Relaxed structures: In0.5625Ga0.4375As/In0.75Ga0.25As on InP(001)

Each layer is strained to the substrate's lattice, and an alloy is one quasirandom cell.

A superlattice of the two layers (As48Ga16In32), relaxed in r2SCAN:
96
Lattice="8.3226 0 0 0 8.3226 0 0 0 35.9438" pbc="T T T"
Ga 4.175 4.187 0.812
In 8.308 4.181 0.789
In 4.175 8.302 0.849
In 8.303 8.295 0.807
As 2.169 4.243 2.227
As 6.156 4.165 2.29
As 6.25 0.004 2.445
As 2.067 8.228 2.38
Ga 6.227 2.139 3.737
Ga 2.094 6.181 3.722
Ga 6.229 6.192 3.721
In 2.092 2.129 3.771
As 8.319 6.138 5.073
As 4.165 6.151 5.092
As 4.277 2.177 5.215
As 8.205 2.186 5.193
Ga 4.2 4.205 6.595
Ga 8.284 4.202 6.59
In 4.201 8.286 6.61
In 8.278 8.286 6.611
As 2.081 4.17 7.898
As 6.244 4.271 8.02
As 2.089 0.011 8.108
As 6.227 8.22 8.23
In 6.229 2.143 9.587
In 2.104 2.155 9.581
In 2.102 6.187 9.574
Ga 6.232 6.184 9.578
As 8.219 6.222 10.996
As 0.007 2.083 11.119
As 4.275 6.126 11.069
As 4.167 2.203 11.194
Ga 4.211 4.207 12.613
In 8.288 4.195 12.619
In 4.202 8.287 12.573
In 8.275 8.273 12.624
As 2.184 4.276 14.006
As 6.153 4.165 14.138
As 2.101 8.202 14.112
As 6.212 0.003 14.245
In 2.113 2.113 15.489
Ga 2.123 6.2 15.519
Ga 6.21 6.209 15.546
Ga 6.201 2.119 15.556
As 0.012 6.213 16.836
As 8.238 2.104 16.918
As 4.159 6.148 16.945
As 4.237 2.176 17.025
Ga 4.174 4.185 18.442
In 4.171 8.3 18.443
In 8.312 8.296 18.433
In 8.315 4.185 18.486
As 2.204 4.176 19.917
As 6.123 4.188 19.931
As 2.089 8.306 19.994
As 6.234 8.301 20.008
In 2.148 2.098 21.512
In 6.177 2.1 21.509
In 2.152 6.223 21.569
In 6.181 6.225 21.563
As 8.321 2.093 22.976
As 8.316 6.233 23.039
As 4.165 2.08 23.192
As 4.182 6.243 23.252
Ga 4.176 0.025 24.591
In 8.298 0.027 24.566
Ga 4.179 4.137 24.585
In 8.299 4.137 24.567
As 2.18 0.001 25.999
As 2.172 4.158 25.976
As 6.132 0.096 26.087
As 6.145 4.065 26.067
Ga 6.178 2.094 27.546
In 2.127 2.093 27.552
In 2.142 6.227 27.553
In 6.187 6.229 27.552
As 8.217 2.069 28.935
As 0.003 6.256 29.038
As 4.252 2.168 29.089
As 4.166 6.146 29.195
In 8.306 4.132 30.544
In 4.178 0.025 30.6
In 8.301 0.031 30.588
Ga 4.183 4.129 30.587
As 2.173 4.125 32.011
As 6.154 4.14 32.045
As 2.087 0.022 32.143
As 6.232 0.015 32.178
In 2.127 6.197 33.632
In 6.204 6.198 33.648
In 2.124 2.116 33.692
In 6.201 2.119 33.707
As 0 6.232 35.147
As 0.005 2.082 35.209
As 4.157 2.174 35.343
As 4.171 6.152 35.282
